Relaxed structures from a DFT study of C on Si's site in Si3N4 (P63/m)

They can include metastable forms, forms that only their symmetry keeps from distorting, and reference structures, such as a clean host or a free molecule. Many lattices were held, and may come from another functional. Learned potentials proposed many of the starting structures, and made any amorphous part.

A supercell with the defect (1 C, 96 N and 71 Si atoms, charge +1, net moment 1 μB), relaxed in HSE06:
168
Lattice="0 -13.173 0 11.4082 -6.5865 0 -3.8027 6.5865 11.6245" pbc="T T T"
N 8.466 -15.172 0.494
Si 5.409 -14.668 0.74
Si 10.035 -14.289 0.678
N 5.221 -12.957 0.724
N 1.376 -11.203 0.731
N 8.983 -11.187 0.722
Si -0.208 -10.507 0.722
Si 7.392 -10.496 0.727
N -0.035 -8.784 0.723
N 7.604 -8.783 0.728
Si 1.577 -8.111 0.735
Si 9.203 -8.126 0.725
Si 6.208 -7.765 0.74
N 1.408 -6.385 0.727
N 9.051 -6.401 0.73
N 5.175 -4.621 0.719
Si 3.594 -3.912 0.72
N 1.038 -2.173 0.724
N 3.839 -2.191 0.685
Si 2.438 -1.15 0.719
N 4.806 -8.781 0.752
N 7.616 -4.375 2.04
Si 7.776 -15.821 2.066
N 9.971 -13.385 2.148
N 10.384 -17.565 2.176
N 6.214 -15.132 2.174
N 2.405 -13.383 2.176
Si 5.184 -12.011 2.189
Si 2.211 -11.658 2.186
Si 9.813 -11.646 2.173
N 3.8 -10.982 2.202
N 6.588 -10.997 2.181
Si 4.004 -9.267 2.21
N 2.415 -8.565 2.187
N 10.038 -8.568 2.179
N 6.196 -6.796 2.189
Si 1.386 -5.432 2.178
Si 9 -5.434 2.162
Si 6.014 -5.073 2.161
N 0.002 -4.397 2.174
N 2.788 -4.404 2.173
Si 0.219 -2.678 2.176
N 8.612 -15.357 3.535
Si 5.385 -14.684 3.639
Si 10.019 -14.334 3.602
N 5.212 -12.961 3.639
N 1.375 -11.208 3.64
N 8.978 -11.205 3.627
Si -0.207 -10.495 3.634
Si 7.395 -10.495 3.634
N -0.002 -8.779 3.633
N 7.604 -8.779 3.635
Si 1.592 -8.105 3.642
Si 9.197 -8.106 3.626
N 1.412 -6.379 3.632
N 9.01 -6.373 3.619
N 5.194 -4.611 3.62
Si 3.599 -3.912 3.627
N 1.019 -2.177 3.633
N 3.803 -2.195 3.622
Si 2.419 -1.156 3.633
N 4.813 -8.765 3.671
Si 6.219 -7.744 3.65
N 7.608 -4.394 5.038
Si 7.817 -2.676 5.03
Si 5.186 -12.014 5.096
Si 2.211 -11.656 5.097
N 3.803 -10.976 5.134
N 6.584 -10.99 5.089
Si 4.013 -9.26 5.142
N 2.429 -8.554 5.1
N -1.423 -6.801 5.06
N 6.18 -6.8 5.109
Si 1.383 -5.427 5.083
Si 8.992 -5.431 5.078
Si -1.595 -5.071 5.078
Si 6.015 -5.071 5.082
N -0.003 -4.392 5.085
N 2.792 -4.414 5.08
Si 0.207 -2.674 5.086
N -1.378 -1.965 5.083
N 6.237 -1.961 5.074
N 2.393 -0.207 5.088
N -1.012 2.175 5.088
N 8.625 -15.358 6.497
N 8.974 -11.212 6.535
Si -0.204 -10.499 6.543
Si 7.394 -10.493 6.541
N -0.001 -8.782 6.544
N 7.6 -8.777 6.546
Si 1.581 -8.099 6.536
Si 9.193 -8.104 6.535
Si -1.386 -7.746 6.519
N 1.409 -6.377 6.539
N 9.015 -6.377 6.534
N 5.184 -4.614 6.535
Si 3.597 -3.91 6.534
N 1.014 -2.175 6.543
N 3.807 -2.193 6.533
Si 5.4 -1.519 6.537
Si 2.421 -1.157 6.542
N 5.21 -12.96 6.551
N 1.389 -11.198 6.558
N 4.806 -8.767 6.636
Si 6.214 -7.746 6.569
Si 5.197 -12.021 8.009
N 6.577 -10.976 7.999
N 2.41 -8.547 8
N -1.402 -6.8 7.978
N 6.167 -6.797 8.023
Si 1.381 -5.424 7.987
Si -1.594 -5.073 7.985
Si 6.012 -5.059 7.993
N -0.005 -4.396 7.991
N 2.788 -4.413 7.988
N 7.609 -4.397 7.978
Si 0.198 -2.68 7.992
Si 7.827 -2.679 7.966
N -1.391 -1.977 7.993
N 6.24 -1.98 7.981
N 2.399 -0.208 8
Si -2.416 1.154 7.99
Si 2.212 1.514 8.017
N -1.015 2.183 7.997
N 3.814 -10.961 8.131
Si 3.972 -9.234 8.106
Si 1.606 -8.082 9.435
Si -1.366 -7.737 9.437
N -2.429 -4.618 9.441
N 5.182 -4.599 9.443
Si 3.59 -3.909 9.442
N 1.004 -2.193 9.445
N 3.803 -2.197 9.442
Si -2.227 -1.524 9.444
Si 5.403 -1.54 9.438
Si 2.407 -1.178 9.446
N -2.396 0.203 9.442
N 5.249 0.185 9.44
N -2.764 4.411 9.423
Si 7.396 -10.507 9.452
N 0.036 -8.778 9.482
N 7.57 -8.783 9.455
Si 6.232 -7.701 9.493
N 1.418 -6.371 9.452
N 1.372 1.966 9.459
Si -0.209 2.675 9.451
N 4.663 -8.585 9.677
Si 5.219 -12.056 10.897
N 3.785 -11.096 10.897
N 6.595 -11.01 10.899
C 3.976 -8.591 10.898
N 2.609 -8.461 10.899
N -1.401 -6.79 10.891
N 6.26 -6.726 10.898
Si 1.377 -5.412 10.9
Si -1.594 -5.066 10.898
Si 6.032 -5.009 10.895
N -0.007 -4.388 10.905
N 2.785 -4.409 10.897
N 7.627 -4.37 10.891
Si 0.198 -2.671 10.909
Si 7.839 -2.66 10.887
N -1.398 -1.98 10.902
N 6.24 -1.985 10.893
N 2.314 -0.264 10.906
Si -2.421 1.152 10.897
Si 2.177 1.453 10.901
N -1.018 2.176 10.898
